Relaxed structures from a DFT study of these cases:
- a 2-atom Mo cluster on Ta(110)
- a single Mo adatom on Ta(110)
- a 3-atom Mo cluster on Ta(110)
- a 4-atom Mo cluster on Ta(110)
- a 5-atom Mo cluster on Ta(110)
- a 6-atom Mo cluster on Ta(110)

They can include metastable forms and reference structures, such as a clean host or a free molecule. Learned potentials proposed many of the starting structures, and made any amorphous part.

A slab (MoTa96), relaxed in r2SCAN+rVV10 with the first 48 atoms held:
97
Lattice="11.4114 -8.0691 0 7.6076 10.7588 0 0 0 25.5" pbc="T T F"
Ta 7.608 -5.379 2
Ta 10.46 -5.379 2
Ta 3.804 -2.69 2
Ta 6.657 -2.69 2
Ta 9.51 -2.69 2
Ta 12.362 -2.69 2
Ta 0 0 2
Ta 2.853 0 2
Ta 5.706 0 2
Ta 8.559 0 2
Ta 11.411 0 2
Ta 14.264 0 2
Ta 1.902 2.69 2
Ta 4.755 2.69 2
Ta 7.608 2.69 2
Ta 10.46 2.69 2
Ta 13.313 2.69 2
Ta 16.166 2.69 2
Ta 3.804 5.379 2
Ta 6.657 5.379 2
Ta 9.51 5.379 2
Ta 12.362 5.379 2
Ta 5.706 8.069 2
Ta 8.559 8.069 2
Ta 9.51 -6.724 4.329
Ta 5.706 -4.035 4.329
Ta 8.559 -4.035 4.329
Ta 11.411 -4.035 4.329
Ta 1.902 -1.345 4.329
Ta 4.755 -1.345 4.329
Ta 7.608 -1.345 4.329
Ta 10.46 -1.345 4.329
Ta 13.313 -1.345 4.329
Ta 0.951 1.345 4.329
Ta 3.804 1.345 4.329
Ta 6.657 1.345 4.329
Ta 9.51 1.345 4.329
Ta 12.362 1.345 4.329
Ta 15.215 1.345 4.329
Ta 2.853 4.035 4.329
Ta 5.706 4.035 4.329
Ta 8.559 4.035 4.329
Ta 11.411 4.035 4.329
Ta 14.264 4.035 4.329
Ta 4.755 6.724 4.329
Ta 7.608 6.724 4.329
Ta 10.46 6.724 4.329
Ta 6.657 9.414 4.329
Ta 11.41 -8.068 6.63
Ta 7.608 -5.379 6.642
Ta 10.464 -5.38 6.645
Ta 3.805 -2.691 6.631
Ta 6.655 -2.686 6.645
Ta 9.491 -2.716 6.618
Ta 2.854 0.001 6.635
Ta 5.702 -0.001 6.639
Ta 11.412 0 6.555
Ta 1.903 2.686 6.639
Ta 4.758 2.694 6.646
Ta 13.332 2.716 6.618
Ta 16.168 2.686 6.645
Ta 6.654 5.375 6.646
Ta 9.509 5.383 6.639
Ta 12.359 5.38 6.645
Ta 5.71 8.07 6.639
Ta 8.558 8.068 6.635
Ta 12.371 -2.694 6.663
Ta 15.211 -2.687 6.676
Ta 8.552 0.007 6.663
Ta 14.271 -0.007 6.663
Ta 7.612 2.687 6.676
Ta 10.452 2.694 6.663
Ta 10.414 -1.41 8.793
Ta 12.409 1.41 8.794
Ta 9.501 -6.718 8.876
Ta 12.354 -6.731 8.874
Ta 11.463 -4.082 8.903
Ta 5.715 -4.041 8.876
Ta 8.548 -4.05 8.897
Ta 4.752 -1.355 8.874
Ta 1.902 -1.345 8.874
Ta 7.546 -1.312 8.903
Ta 3.794 1.33 8.871
Ta 6.603 1.35 8.895
Ta 15.277 1.312 8.902
Ta 18.072 1.355 8.874
Ta 2.875 3.986 8.895
Ta 5.706 4.035 8.895
Ta 14.275 4.049 8.897
Ta 8.536 4.083 8.895
Ta 11.36 4.082 8.903
Ta 4.808 6.719 8.895
Ta 7.618 6.739 8.871
Ta 10.469 6.731 8.874
Ta 13.307 -1.34 8.984
Ta 9.516 1.34 8.984
Mo 11.411 0 10.547

A slab (MoTa96), relaxed in RPBE with the first 48 atoms held:
97
Lattice="11.5673 -8.1793 0 7.7115 10.9058 0 0 0 25.8483" pbc="T T F"
Ta 7.712 -5.453 2.027
Ta 10.603 -5.452 2.027
Ta 3.856 -2.727 2.027
Ta 6.748 -2.727 2.027
Ta 9.64 -2.727 2.027
Ta 12.531 -2.727 2.027
Ta 0 0 2.027
Ta 2.892 0 2.027
Ta 5.784 0 2.027
Ta 8.676 0 2.027
Ta 11.567 0 2.027
Ta 14.459 0 2.027
Ta 1.928 2.727 2.027
Ta 4.82 2.727 2.027
Ta 7.712 2.727 2.027
Ta 10.603 2.727 2.027
Ta 13.495 2.727 2.027
Ta 16.387 2.727 2.027
Ta 3.856 5.452 2.027
Ta 6.748 5.452 2.027
Ta 9.64 5.452 2.027
Ta 12.531 5.452 2.027
Ta 5.784 8.179 2.027
Ta 8.676 8.179 2.027
Ta 9.64 -6.816 4.388
Ta 5.784 -4.09 4.388
Ta 8.676 -4.09 4.388
Ta 11.567 -4.09 4.388
Ta 1.928 -1.363 4.388
Ta 4.82 -1.363 4.388
Ta 7.712 -1.363 4.388
Ta 10.603 -1.363 4.388
Ta 13.495 -1.363 4.388
Ta 0.964 1.363 4.388
Ta 3.856 1.363 4.388
Ta 6.748 1.363 4.388
Ta 9.64 1.363 4.388
Ta 12.531 1.363 4.388
Ta 15.423 1.363 4.388
Ta 2.892 4.09 4.388
Ta 5.784 4.09 4.388
Ta 8.676 4.09 4.388
Ta 11.567 4.09 4.388
Ta 14.459 4.09 4.388
Ta 4.82 6.816 4.388
Ta 7.712 6.816 4.388
Ta 10.603 6.816 4.388
Ta 6.748 9.542 4.388
Ta 11.567 0 6.645
Ta 11.566 -8.178 6.724
Ta 7.712 -5.453 6.733
Ta 10.607 -5.454 6.738
Ta 9.622 -2.751 6.708
Ta 3.857 -2.727 6.724
Ta 6.745 -2.723 6.737
Ta 2.893 0.001 6.729
Ta 5.781 0 6.733
Ta 1.929 2.724 6.733
Ta 4.823 2.731 6.741
Ta 16.389 2.723 6.737
Ta 13.513 2.751 6.708
Ta 6.745 5.448 6.741
Ta 9.639 5.456 6.733
Ta 12.527 5.454 6.738
Ta 5.787 8.18 6.733
Ta 8.675 8.178 6.729
Ta 12.538 -2.729 6.757
Ta 15.419 -2.723 6.767
Ta 8.671 0.006 6.757
Ta 14.463 -0.006 6.757
Ta 7.716 2.723 6.767
Ta 10.597 2.729 6.757
Ta 10.56 -1.424 8.925
Ta 12.574 1.424 8.925
Ta 9.633 -6.811 8.989
Ta 12.524 -6.823 8.988
Ta 5.79 -4.094 8.989
Ta 8.665 -4.105 9.005
Ta 11.617 -4.136 9.012
Ta 1.928 -1.363 8.988
Ta 4.816 -1.372 8.988
Ta 7.652 -1.332 9.012
Ta 15.483 1.332 9.012
Ta 3.847 1.351 8.985
Ta 6.702 1.367 9.006
Ta 18.319 1.372 8.988
Ta 2.911 4.048 9.006
Ta 5.784 4.09 9.009
Ta 8.657 4.132 9.006
Ta 11.518 4.136 9.012
Ta 14.47 4.105 9.005
Ta 4.866 6.813 9.006
Ta 7.72 6.828 8.985
Ta 10.611 6.823 8.988
Ta 13.479 -1.352 9.103
Ta 9.656 1.352 9.103
Mo 11.568 0 10.704

A slab (MoTa96), relaxed in PBEsol with the first 48 atoms held:
97
Lattice="11.3674 -8.038 0 7.5783 10.7173 0 0 0 25.4016" pbc="T T F"
Ta 7.579 -5.358 1.992
Ta 10.42 -5.358 1.992
Ta 3.789 -2.68 1.992
Ta 6.631 -2.68 1.992
Ta 9.473 -2.68 1.992
Ta 12.314 -2.68 1.992
Ta 0 0 1.992
Ta 2.842 0 1.992
Ta 5.684 0 1.992
Ta 8.526 0 1.992
Ta 11.367 0 1.992
Ta 14.209 0 1.992
Ta 1.895 2.68 1.992
Ta 4.737 2.68 1.992
Ta 7.579 2.68 1.992
Ta 10.42 2.68 1.992
Ta 13.262 2.68 1.992
Ta 16.104 2.68 1.992
Ta 3.789 5.358 1.992
Ta 6.631 5.358 1.992
Ta 9.473 5.358 1.992
Ta 12.314 5.358 1.992
Ta 5.684 8.038 1.992
Ta 8.526 8.038 1.992
Ta 9.473 -6.698 4.312
Ta 5.684 -4.019 4.312
Ta 8.526 -4.019 4.312
Ta 11.367 -4.019 4.312
Ta 1.895 -1.34 4.312
Ta 4.737 -1.34 4.312
Ta 7.579 -1.34 4.312
Ta 10.42 -1.34 4.312
Ta 13.262 -1.34 4.312
Ta 0.947 1.34 4.312
Ta 3.789 1.34 4.312
Ta 6.631 1.34 4.312
Ta 9.473 1.34 4.312
Ta 12.314 1.34 4.312
Ta 15.156 1.34 4.312
Ta 2.842 4.019 4.312
Ta 5.684 4.019 4.312
Ta 8.526 4.019 4.312
Ta 11.367 4.019 4.312
Ta 14.209 4.019 4.312
Ta 4.737 6.698 4.312
Ta 7.579 6.698 4.312
Ta 10.42 6.698 4.312
Ta 6.631 9.378 4.312
Ta 11.367 0 6.531
Ta 7.578 -5.359 6.614
Ta 10.424 -5.359 6.618
Ta 3.79 -2.68 6.607
Ta 6.63 -2.676 6.618
Ta 9.455 -2.704 6.594
Ta 12.325 -2.681 6.638
Ta -0.001 0.001 6.607
Ta 2.843 0.001 6.612
Ta 5.679 0 6.614
Ta 8.52 0.009 6.638
Ta 14.215 -0.009 6.638
Ta 1.896 2.675 6.614
Ta 4.741 2.685 6.621
Ta 10.41 2.682 6.639
Ta 13.28 2.705 6.594
Ta 16.105 2.676 6.618
Ta 6.627 5.353 6.622
Ta 9.472 5.363 6.614
Ta 12.311 5.359 6.618
Ta 5.688 8.038 6.614
Ta 8.525 8.037 6.612
Ta 15.151 -2.675 6.652
Ta 7.584 2.675 6.652
Ta 9.464 -6.693 8.836
Ta 5.692 -4.025 8.836
Ta 10.378 -1.4 8.767
Ta 1.895 -1.34 8.839
Ta 4.732 -1.347 8.839
Ta 0.942 1.333 8.839
Ta 3.784 1.333 8.836
Ta 12.357 1.399 8.768
Ta 7.583 6.705 8.836
Ta 10.426 6.705 8.839
Ta 6.636 9.385 8.839
Ta 11.416 -4.066 8.859
Ta 8.513 -4.037 8.86
Ta 7.518 -1.31 8.859
Ta 13.257 -1.336 8.948
Ta 6.583 1.343 8.858
Ta 9.478 1.336 8.948
Ta 15.217 1.31 8.859
Ta 2.861 3.975 8.858
Ta 5.684 4.019 8.86
Ta 14.222 4.037 8.859
Ta 8.506 4.063 8.858
Ta 11.319 4.066 8.859
Ta 4.785 6.695 8.858
Mo 11.367 0 10.515

A slab (Mo2Ta96), relaxed in r2SCAN+rVV10 with the first 48 atoms held:
98
Lattice="11.4114 -8.0691 0 7.6076 10.7588 0 0 0 25.5" pbc="T T F"
Ta 7.608 -5.379 2
Ta 10.46 -5.379 2
Ta 3.804 -2.69 2
Ta 6.657 -2.69 2
Ta 9.51 -2.69 2
Ta 12.362 -2.69 2
Ta 0 0 2
Ta 2.853 0 2
Ta 5.706 0 2
Ta 8.559 0 2
Ta 11.411 0 2
Ta 14.264 0 2
Ta 1.902 2.69 2
Ta 4.755 2.69 2
Ta 7.608 2.69 2
Ta 10.46 2.69 2
Ta 13.313 2.69 2
Ta 16.166 2.69 2
Ta 3.804 5.379 2
Ta 6.657 5.379 2
Ta 9.51 5.379 2
Ta 12.362 5.379 2
Ta 5.706 8.069 2
Ta 8.559 8.069 2
Ta 9.51 -6.724 4.329
Ta 5.706 -4.035 4.329
Ta 8.559 -4.035 4.329
Ta 11.411 -4.035 4.329
Ta 1.902 -1.345 4.329
Ta 4.755 -1.345 4.329
Ta 7.608 -1.345 4.329
Ta 10.46 -1.345 4.329
Ta 13.313 -1.345 4.329
Ta 0.951 1.345 4.329
Ta 3.804 1.345 4.329
Ta 6.657 1.345 4.329
Ta 9.51 1.345 4.329
Ta 12.362 1.345 4.329
Ta 15.215 1.345 4.329
Ta 2.853 4.035 4.329
Ta 5.706 4.035 4.329
Ta 8.559 4.035 4.329
Ta 11.411 4.035 4.329
Ta 14.264 4.035 4.329
Ta 4.755 6.724 4.329
Ta 7.608 6.724 4.329
Ta 10.46 6.724 4.329
Ta 6.657 9.414 4.329
Ta 7.61 -5.378 6.639
Ta 10.467 -5.391 6.645
Ta 3.815 -2.69 6.639
Ta 6.663 -2.699 6.64
Ta 9.509 -2.724 6.628
Ta 2.86 -0.003 6.64
Ta 5.708 0.008 6.641
Ta 8.557 0 6.606
Ta 11.413 0 6.606
Ta 14.262 -0.008 6.641
Ta 17.11 0.003 6.64
Ta 1.908 2.683 6.647
Ta 10.461 2.724 6.628
Ta 13.308 2.699 6.64
Ta 16.155 2.69 6.639
Ta 6.651 5.386 6.647
Ta 9.503 5.391 6.645
Ta 12.36 5.378 6.639
Ta 8.563 8.073 6.632
Ta 7.604 10.755 6.632
Ta 12.374 -2.705 6.672
Ta 15.211 -2.688 6.654
Ta 4.759 2.687 6.654
Ta 7.596 2.705 6.672
Ta 8.574 -4.059 8.913
Ta 11.47 -4.124 8.907
Ta 1.916 -1.355 8.876
Ta 10.453 -1.415 8.878
Ta 4.761 -1.324 8.885
Ta 7.628 -1.344 8.889
Ta 13.337 -1.343 8.929
Ta 0.949 1.309 8.869
Ta 3.793 1.334 8.895
Ta 6.633 1.342 8.929
Ta 12.342 1.344 8.889
Ta 15.209 1.324 8.885
Ta 9.517 1.415 8.877
Ta 18.054 1.354 8.876
Ta 2.88 4.023 8.896
Ta 5.679 4.046 8.896
Ta 17.103 4.031 8.877
Ta 8.5 4.124 8.907
Ta 11.396 4.059 8.913
Ta 14.271 4.054 8.884
Ta 4.765 6.735 8.895
Ta 10.475 6.728 8.877
Ta 13.307 6.705 8.884
Ta 7.61 6.76 8.87
Mo 8.875 -0.069 10.867
Mo 11.095 0.071 10.867

A slab (Mo2Ta96), relaxed in RPBE with the first 48 atoms held:
98
Lattice="11.5673 -8.1793 0 7.7115 10.9058 0 0 0 25.8483" pbc="T T F"
Ta 7.712 -5.453 2.027
Ta 10.603 -5.452 2.027
Ta 3.856 -2.727 2.027
Ta 6.748 -2.727 2.027
Ta 9.64 -2.727 2.027
Ta 12.531 -2.727 2.027
Ta 0 0 2.027
Ta 2.892 0 2.027
Ta 5.784 0 2.027
Ta 8.676 0 2.027
Ta 11.567 0 2.027
Ta 14.459 0 2.027
Ta 1.928 2.727 2.027
Ta 4.82 2.727 2.027
Ta 7.712 2.727 2.027
Ta 10.603 2.727 2.027
Ta 13.495 2.727 2.027
Ta 16.387 2.727 2.027
Ta 3.856 5.452 2.027
Ta 6.748 5.452 2.027
Ta 9.64 5.452 2.027
Ta 12.531 5.452 2.027
Ta 5.784 8.179 2.027
Ta 8.676 8.179 2.027
Ta 9.64 -6.816 4.388
Ta 5.784 -4.09 4.388
Ta 8.676 -4.09 4.388
Ta 11.567 -4.09 4.388
Ta 1.928 -1.363 4.388
Ta 4.82 -1.363 4.388
Ta 7.712 -1.363 4.388
Ta 10.603 -1.363 4.388
Ta 13.495 -1.363 4.388
Ta 0.964 1.363 4.388
Ta 3.856 1.363 4.388
Ta 6.748 1.363 4.388
Ta 9.64 1.363 4.388
Ta 12.531 1.363 4.388
Ta 15.423 1.363 4.388
Ta 2.892 4.09 4.388
Ta 5.784 4.09 4.388
Ta 8.676 4.09 4.388
Ta 11.567 4.09 4.388
Ta 14.459 4.09 4.388
Ta 4.82 6.816 4.388
Ta 7.712 6.816 4.388
Ta 10.603 6.816 4.388
Ta 6.748 9.542 4.388
Ta 7.714 -5.452 6.731
Ta 10.609 -5.466 6.737
Ta 9.638 -2.759 6.722
Ta 3.866 -2.725 6.732
Ta 6.753 -2.736 6.732
Ta 15.419 -2.724 6.746
Ta 2.899 -0.003 6.733
Ta 5.788 0.007 6.735
Ta 8.677 0.001 6.7
Ta 11.566 -0.001 6.701
Ta 14.455 -0.007 6.735
Ta 17.344 0.003 6.733
Ta 1.933 2.721 6.741
Ta 4.824 2.724 6.746
Ta 13.49 2.736 6.732
Ta 16.377 2.725 6.732
Ta 10.605 2.759 6.722
Ta 6.743 5.458 6.741
Ta 9.634 5.466 6.737
Ta 12.529 5.452 6.731
Ta 8.68 8.183 6.725
Ta 7.707 10.902 6.725
Ta 12.541 -2.74 6.766
Ta 7.701 2.74 6.767
Ta 11.622 -4.177 9.015
Ta 8.688 -4.113 9.02
Ta 1.943 -1.37 8.988
Ta 7.739 -1.361 9.008
Ta 10.596 -1.43 9.009
Ta 13.513 -1.36 9.044
Ta 4.829 -1.34 8.996
Ta 0.962 1.328 8.983
Ta 15.414 1.34 8.996
Ta 3.849 1.355 9.004
Ta 6.73 1.36 9.044
Ta 9.647 1.43 9.009
Ta 12.504 1.361 9.008
Ta 18.3 1.37 8.988
Ta 2.917 4.084 9.007
Ta 5.758 4.096 9.007
Ta 11.555 4.113 9.02
Ta 14.466 4.107 8.992
Ta 17.34 4.086 8.989
Ta 8.621 4.177 9.015
Ta 4.826 6.825 9.004
Ta 10.614 6.82 8.99
Ta 13.488 6.798 8.992
Ta 7.713 6.851 8.983
Mo 8.998 -0.08 11.018
Mo 11.245 0.08 11.018

A slab (Mo2Ta96), relaxed in PBEsol with the first 48 atoms held:
98
Lattice="11.3674 -8.038 0 7.5783 10.7173 0 0 0 25.4016" pbc="T T F"
Ta 7.579 -5.358 1.992
Ta 10.42 -5.358 1.992
Ta 3.789 -2.68 1.992
Ta 6.631 -2.68 1.992
Ta 9.473 -2.68 1.992
Ta 12.314 -2.68 1.992
Ta 0 0 1.992
Ta 2.842 0 1.992
Ta 5.684 0 1.992
Ta 8.526 0 1.992
Ta 11.367 0 1.992
Ta 14.209 0 1.992
Ta 1.895 2.68 1.992
Ta 4.737 2.68 1.992
Ta 7.579 2.68 1.992
Ta 10.42 2.68 1.992
Ta 13.262 2.68 1.992
Ta 16.104 2.68 1.992
Ta 3.789 5.358 1.992
Ta 6.631 5.358 1.992
Ta 9.473 5.358 1.992
Ta 12.314 5.358 1.992
Ta 5.684 8.038 1.992
Ta 8.526 8.038 1.992
Ta 9.473 -6.698 4.312
Ta 5.684 -4.019 4.312
Ta 8.526 -4.019 4.312
Ta 11.367 -4.019 4.312
Ta 1.895 -1.34 4.312
Ta 4.737 -1.34 4.312
Ta 7.579 -1.34 4.312
Ta 10.42 -1.34 4.312
Ta 13.262 -1.34 4.312
Ta 0.947 1.34 4.312
Ta 3.789 1.34 4.312
Ta 6.631 1.34 4.312
Ta 9.473 1.34 4.312
Ta 12.314 1.34 4.312
Ta 15.156 1.34 4.312
Ta 2.842 4.019 4.312
Ta 5.684 4.019 4.312
Ta 8.526 4.019 4.312
Ta 11.367 4.019 4.312
Ta 14.209 4.019 4.312
Ta 4.737 6.698 4.312
Ta 7.579 6.698 4.312
Ta 10.42 6.698 4.312
Ta 6.631 9.378 4.312
Ta 7.581 -5.357 6.611
Ta 10.427 -5.371 6.618
Ta 3.801 -2.676 6.614
Ta 6.639 -2.687 6.615
Ta 9.475 -2.713 6.605
Ta 12.327 -2.694 6.648
Ta 15.152 -2.677 6.63
Ta 2.848 -0.002 6.615
Ta 5.686 0.009 6.616
Ta 8.526 0.004 6.58
Ta 11.367 -0.003 6.58
Ta 14.207 -0.009 6.616
Ta 17.045 0.002 6.615
Ta 1.901 2.673 6.621
Ta 4.741 2.678 6.63
Ta 7.566 2.694 6.648
Ta 10.418 2.713 6.605
Ta 13.254 2.688 6.615
Ta 16.092 2.676 6.614
Ta 6.625 5.365 6.622
Ta 9.466 5.371 6.619
Ta 12.312 5.357 6.611
Ta 8.53 8.041 6.607
Ta 7.574 10.714 6.607
Ta 10.413 -1.409 8.847
Ta 1.908 -1.346 8.838
Ta 4.744 -1.315 8.847
Ta 0.949 1.309 8.834
Ta 15.149 1.316 8.846
Ta 17.985 1.346 8.838
Ta 9.48 1.409 8.848
Ta 14.215 4.037 8.842
Ta 17.039 4.013 8.837
Ta 7.577 6.729 8.834
Ta 10.432 6.705 8.837
Ta 13.256 6.681 8.842
Ta 11.422 -4.108 8.867
Ta 8.537 -4.046 8.871
Ta 7.603 -1.337 8.853
Ta 13.279 -1.34 8.898
Ta 3.786 1.334 8.854
Ta 6.614 1.34 8.898
Ta 12.29 1.337 8.854
Ta 2.867 4.01 8.86
Ta 5.659 4.029 8.86
Ta 11.356 4.046 8.871
Ta 8.47 4.107 8.867
Ta 4.74 6.704 8.854
Mo 8.828 -0.072 10.813
Mo 11.065 0.07 10.813

A slab (Mo3Ta96), relaxed in r2SCAN+rVV10 with the first 48 atoms held:
99
Lattice="11.4114 -8.0691 0 7.6076 10.7588 0 0 0 25.5" pbc="T T F"
Ta 7.608 -5.379 2
Ta 10.46 -5.379 2
Ta 3.804 -2.69 2
Ta 6.657 -2.69 2
Ta 9.51 -2.69 2
Ta 12.362 -2.69 2
Ta 0 0 2
Ta 2.853 0 2
Ta 5.706 0 2
Ta 8.559 0 2
Ta 11.411 0 2
Ta 14.264 0 2
Ta 1.902 2.69 2
Ta 4.755 2.69 2
Ta 7.608 2.69 2
Ta 10.46 2.69 2
Ta 13.313 2.69 2
Ta 16.166 2.69 2
Ta 3.804 5.379 2
Ta 6.657 5.379 2
Ta 9.51 5.379 2
Ta 12.362 5.379 2
Ta 5.706 8.069 2
Ta 8.559 8.069 2
Ta 9.51 -6.724 4.329
Ta 5.706 -4.035 4.329
Ta 8.559 -4.035 4.329
Ta 11.411 -4.035 4.329
Ta 1.902 -1.345 4.329
Ta 4.755 -1.345 4.329
Ta 7.608 -1.345 4.329
Ta 10.46 -1.345 4.329
Ta 13.313 -1.345 4.329
Ta 0.951 1.345 4.329
Ta 3.804 1.345 4.329
Ta 6.657 1.345 4.329
Ta 9.51 1.345 4.329
Ta 12.362 1.345 4.329
Ta 15.215 1.345 4.329
Ta 2.853 4.035 4.329
Ta 5.706 4.035 4.329
Ta 8.559 4.035 4.329
Ta 11.411 4.035 4.329
Ta 14.264 4.035 4.329
Ta 4.755 6.724 4.329
Ta 7.608 6.724 4.329
Ta 10.46 6.724 4.329
Ta 6.657 9.414 4.329
Ta 7.607 -5.379 6.646
Ta 10.46 -5.377 6.643
Ta 13.311 -5.379 6.647
Ta 6.659 -2.698 6.642
Ta -0.001 0.001 6.626
Ta 2.855 -0.006 6.636
Ta 5.697 0.013 6.65
Ta 8.538 -0.021 6.566
Ta 11.429 -0.012 6.587
Ta 17.116 0.002 6.647
Ta 10.472 2.716 6.565
Ta 16.163 2.689 6.642
Ta 9.495 5.385 6.65
Ta 12.372 5.382 6.641
Ta 8.565 8.07 6.636
Ta 3.815 -2.697 6.656
Ta 9.518 -2.7 6.663
Ta 12.368 -2.702 6.664
Ta 15.207 -2.683 6.664
Ta 14.276 -0.002 6.663
Ta 4.745 2.689 6.672
Ta 7.572 2.715 6.66
Ta 13.323 2.685 6.665
Ta 6.654 5.389 6.673
Ta 9.465 1.373 8.728
Ta 9.501 -6.718 8.887
Ta 12.344 -6.747 8.87
Ta 8.575 -4.077 8.922
Ta 11.448 -4.075 8.906
Ta 5.716 -4.042 8.891
Ta 1.933 -1.365 8.885
Ta 7.609 -1.362 8.905
Ta 13.348 -1.369 8.919
Ta 4.756 -1.31 8.9
Ta 10.451 -1.318 8.948
Ta 3.749 1.331 8.906
Ta 15.26 1.323 8.905
Ta 18.082 1.37 8.87
Ta 2.85 4.018 8.912
Ta 11.429 4.041 8.903
Ta 14.31 4.032 8.922
Ta 5.637 4.082 8.924
Ta 4.769 6.734 8.913
Ta 10.428 6.713 8.902
Ta 7.601 6.785 8.907
Ta 12.326 1.343 8.951
Ta 6.576 1.376 8.955
Ta 8.506 4.102 8.957
Mo 8.67 0.24 10.775
Mo 10.238 2.53 10.758
Mo 11.162 0.165 10.925

A slab (Mo3Ta96), relaxed in RPBE with the first 48 atoms held:
99
Lattice="11.5673 -8.1793 0 7.7115 10.9058 0 0 0 25.8483" pbc="T T F"
Ta 7.712 -5.453 2.027
Ta 10.603 -5.452 2.027
Ta 3.856 -2.727 2.027
Ta 6.748 -2.727 2.027
Ta 9.64 -2.727 2.027
Ta 12.531 -2.727 2.027
Ta 0 0 2.027
Ta 2.892 0 2.027
Ta 5.784 0 2.027
Ta 8.676 0 2.027
Ta 11.567 0 2.027
Ta 14.459 0 2.027
Ta 1.928 2.727 2.027
Ta 4.82 2.727 2.027
Ta 7.712 2.727 2.027
Ta 10.603 2.727 2.027
Ta 13.495 2.727 2.027
Ta 16.387 2.727 2.027
Ta 3.856 5.452 2.027
Ta 6.748 5.452 2.027
Ta 9.64 5.452 2.027
Ta 12.531 5.452 2.027
Ta 5.784 8.179 2.027
Ta 8.676 8.179 2.027
Ta 9.64 -6.816 4.388
Ta 5.784 -4.09 4.388
Ta 8.676 -4.09 4.388
Ta 11.567 -4.09 4.388
Ta 1.928 -1.363 4.388
Ta 4.82 -1.363 4.388
Ta 7.712 -1.363 4.388
Ta 10.603 -1.363 4.388
Ta 13.495 -1.363 4.388
Ta 0.964 1.363 4.388
Ta 3.856 1.363 4.388
Ta 6.748 1.363 4.388
Ta 9.64 1.363 4.388
Ta 12.531 1.363 4.388
Ta 15.423 1.363 4.388
Ta 2.892 4.09 4.388
Ta 5.784 4.09 4.388
Ta 8.676 4.09 4.388
Ta 11.567 4.09 4.388
Ta 14.459 4.09 4.388
Ta 4.82 6.816 4.388
Ta 7.712 6.816 4.388
Ta 10.603 6.816 4.388
Ta 6.748 9.542 4.388
Ta 7.711 -5.453 6.736
Ta 10.604 -5.451 6.734
Ta 13.493 -5.452 6.739
Ta 3.865 -2.733 6.747
Ta 6.751 -2.734 6.735
Ta -0.001 0 6.719
Ta 2.894 -0.006 6.729
Ta 5.776 0.012 6.741
Ta 8.658 -0.02 6.657
Ta 11.581 -0.01 6.684
Ta 17.349 0.002 6.739
Ta 16.384 2.725 6.734
Ta 10.615 2.75 6.655
Ta 9.626 5.458 6.741
Ta 12.54 5.455 6.733
Ta 8.682 8.18 6.729
Ta 9.647 -2.736 6.753
Ta 12.536 -2.736 6.757
Ta 15.416 -2.721 6.754
Ta 14.468 -0.002 6.756
Ta 4.812 2.726 6.761
Ta 7.679 2.75 6.756
Ta 13.504 2.722 6.756
Ta 6.746 5.461 6.763
Ta 9.592 1.392 8.861
Ta 9.633 -6.812 8.995
Ta 5.794 -4.098 9
Ta 8.688 -4.129 9.025
Ta 11.601 -4.129 9.012
Ta 1.955 -1.381 8.995
Ta 7.722 -1.375 9.027
Ta 13.525 -1.384 9.032
Ta 4.824 -1.329 9.006
Ta 0.947 1.34 8.982
Ta 15.464 1.344 9.01
Ta 3.807 1.351 9.014
Ta 18.328 1.387 8.982
Ta 2.89 4.08 9.019
Ta 5.727 4.129 9.028
Ta 11.584 4.087 9.024
Ta 14.501 4.089 9.026
Ta 4.829 6.823 9.019
Ta 10.572 6.804 9.008
Ta 7.706 6.872 9.015
Ta 10.595 -1.332 9.075
Ta 6.67 1.385 9.067
Ta 12.488 1.36 9.077
Ta 8.634 4.156 9.071
Mo 8.805 0.223 10.933
Mo 10.393 2.566 10.907
Mo 11.3 0.176 11.085
